Relaxed structures: I-42d AgInTe2(110) on F-43m BN(110)

1 cell of AgInTe2(110) on 6 of BN(110), with [1-11] along [1-1-4]; the film is strained by −1.4% and −3.7% in the plane and +2.4% along its normal. The learned potential PET-MAD placed the film on the substrate, for up to three pairs of terminations. DFT then relaxed up to 6 Å on each side of the interface, with the rest of the substrate held and the rest of the film rigid, and the same atoms of each slab alone.

The interface (10 Ag, 66 B, 10 In, 66 N and 20 Te atoms), relaxed in r2SCAN+rVV10:
172
Lattice="2.5531 7.2211 0 -7.6592 0 0 0 0 51.2" pbc="T T F"
N -6.383 2.765 6.857
N -3.83 2.765 6.857
N -1.277 2.765 6.857
N -3.83 6.375 6.857
N -1.277 6.375 6.857
N 1.276 6.375 6.857
B -5.107 3.421 7.076
B -2.554 3.421 7.076
B -0.001 3.421 7.076
B -5.107 7.031 7.076
B -2.554 7.031 7.076
B 0 7.031 7.076
N -5.106 0.923 8.098
N -2.553 0.923 8.098
N 0 0.923 8.098
B -6.383 1.801 8.08
B -3.83 1.801 8.08
B -1.277 1.801 8.08
N -5.106 4.534 8.098
N -2.553 4.534 8.098
N 0 4.534 8.098
B -3.83 5.412 8.08
B -1.277 5.412 8.08
B 1.276 5.412 8.08
N -6.383 2.706 9.405
N -3.83 2.706 9.405
N -1.277 2.706 9.405
B -5.106 3.607 9.421
B -2.553 3.607 9.421
B 0 3.607 9.421
N -3.83 6.317 9.405
N -1.277 6.317 9.405
N 1.276 6.317 9.405
B -5.106 7.217 9.421
B -2.553 7.217 9.421
B 0 7.217 9.421
N -5.106 0.903 10.673
N -2.553 0.903 10.673
N 0 0.903 10.673
B -6.383 1.805 10.673
B -3.83 1.805 10.673
B -1.277 1.805 10.673
N -5.106 4.513 10.673
N -2.553 4.513 10.673
N 0 4.513 10.673
B -3.83 5.416 10.673
B -1.277 5.416 10.673
B 1.276 5.416 10.673
B -5.106 0 11.95
B -2.553 0 11.95
B 0 0 11.95
N -6.383 2.708 11.95
N -3.83 2.708 11.95
N -1.277 2.708 11.95
B -5.106 3.611 11.95
B -2.553 3.611 11.95
B 0 3.611 11.95
N -3.83 6.319 11.95
N -1.276 6.319 11.95
N 1.277 6.319 11.95
N -5.106 0.903 13.226
N -2.553 0.903 13.226
N 0 0.903 13.226
B -6.383 1.805 13.226
B -3.83 1.805 13.226
B -1.277 1.805 13.226
N -5.106 4.513 13.226
N -2.553 4.513 13.226
N 0 4.513 13.226
B -3.83 5.416 13.226
B -1.277 5.416 13.226
B 1.276 5.416 13.226
B -5.106 0 14.503
B -2.553 0 14.503
B 0 0 14.503
N -6.383 2.708 14.503
N -3.83 2.708 14.503
N -1.277 2.708 14.503
B -5.106 3.611 14.503
B -2.553 3.611 14.503
B 0 3.611 14.503
N -3.83 6.319 14.503
N -1.276 6.319 14.503
N 1.277 6.319 14.503
N -5.106 0.903 15.779
N -2.553 0.903 15.779
N 0 0.903 15.779
B -6.383 1.805 15.779
B -3.83 1.805 15.779
B -1.277 1.805 15.779
N -5.106 4.513 15.779
N -2.553 4.513 15.779
N 0 4.513 15.779
B -3.83 5.416 15.779
B -1.277 5.416 15.779
B 1.276 5.416 15.779
N -6.385 2.704 17.048
N -3.829 2.706 17.047
B -5.107 3.603 17.04
B -2.55 3.602 17.041
B -0.002 3.602 17.038
N -3.824 6.314 17.046
N -1.279 6.315 17.049
N 1.278 6.318 17.047
B -5.102 7.211 17.044
B -2.553 7.214 17.037
B 0 7.212 17.041
N -1.275 2.7 17.052
N -5.106 0.915 18.361
N -2.552 0.914 18.363
N 0.003 0.912 18.37
B -6.382 1.795 18.381
B -3.828 1.796 18.382
B -1.275 1.791 18.388
N -5.104 4.526 18.355
N -2.549 4.524 18.359
N 0.001 4.528 18.356
B -3.828 5.403 18.381
B -1.274 5.404 18.382
B 1.279 5.406 18.38
B -5.101 3.428 19.385
B -2.553 3.432 19.406
B 0.003 3.429 19.38
B -5.106 7.046 19.445
B -2.554 7.027 19.385
B 0.003 7.029 19.392
N -6.378 2.772 19.588
N -3.83 2.757 19.602
N -1.272 2.765 19.602
N -3.825 6.359 19.598
N -1.275 6.37 19.611
N 1.272 6.357 19.603
Te 0.145 1.159 22.234
Te -2.522 4.561 22.603
Ag -0.09 3.582 23.37
In -2.843 7.2 23.368
Ag -0.591 0.325 24.72
In -3.539 3.626 25.019
Te -3.411 0.851 25.075
Te 1.569 4.754 25.117
Ag -4.813 0.143 27.344
Te 0.229 0.976 27.344
In 0.261 3.752 27.357
Te -2.377 4.622 27.373
In -1.016 0.14 29.702
Te -3.653 1.013 29.689
Ag -3.535 3.755 29.72
Te 1.506 4.586 29.718
Ag 0.293 3.754 32.049
Te -2.324 4.587 32.049
In -4.845 0.141 32.063
Te 0.176 1.011 32.078
Ag -0.982 0.145 34.426
Te -3.601 0.976 34.424
In -3.569 3.75 34.408
Te 1.453 4.624 34.395
Ag -4.813 0.143 36.755
Te 0.229 0.976 36.755
In 0.261 3.752 36.769
Te -2.377 4.622 36.784
In -1.016 0.14 39.114
Te -3.653 1.013 39.101
Ag -3.535 3.755 39.132
Te 1.506 4.586 39.13
In -4.862 0.002 41.425
Te 0.26 1.156 41.37
Te -2.152 4.45 41.412
Ag 0.712 3.982 41.756
Ag 1.254 6.889 42.995
In -4.117 3.482 43.108
Te -3.722 0.841 43.823
Te 1.416 4.559 44.352

The strained slab of I-42d AgInTe2(110) alone (10 Ag, 10 In and 20 Te atoms), relaxed in r2SCAN+rVV10:
40
Lattice="2.5531 7.2211 0 -7.6592 0 0 0 0 35.84" pbc="T T F"
Te 0.163 0.958 6.804
Te -2.45 4.456 7.345
In -2.821 7.106 8.035
Ag -0.056 3.284 8.148
Ag -0.585 0.389 9.383
In -3.586 3.611 9.729
Te -3.427 0.835 9.752
Te 1.528 4.747 9.774
Ag -4.815 0.131 12.026
Te 0.228 0.964 12.026
In 0.259 3.74 12.04
Te -2.379 4.61 12.055
In -1.017 0.128 14.385
Te -3.655 1.001 14.372
Ag -3.537 3.744 14.403
Te 1.504 4.574 14.401
In -4.847 0.129 16.746
Ag 0.291 3.742 16.732
Te -2.325 4.575 16.732
Te 0.174 1 16.761
Ag -0.984 0.133 19.109
Te -3.602 0.964 19.107
In -3.57 3.738 19.09
Te 1.451 4.612 19.078
Ag -4.815 0.131 21.438
Te 0.228 0.964 21.438
In 0.259 3.74 21.452
Te -2.379 4.61 21.467
In -1.017 0.128 23.796
Te -3.655 1.001 23.784
Ag -3.537 3.744 23.814
Te 1.504 4.574 23.812
Te 0.258 1.144 26.052
Te -2.153 4.439 26.095
In -2.311 7.211 26.108
Ag 0.711 3.97 26.439
Ag 1.252 6.877 27.678
In -4.119 3.47 27.791
Te -3.723 0.829 28.506
Te 1.415 4.547 29.035
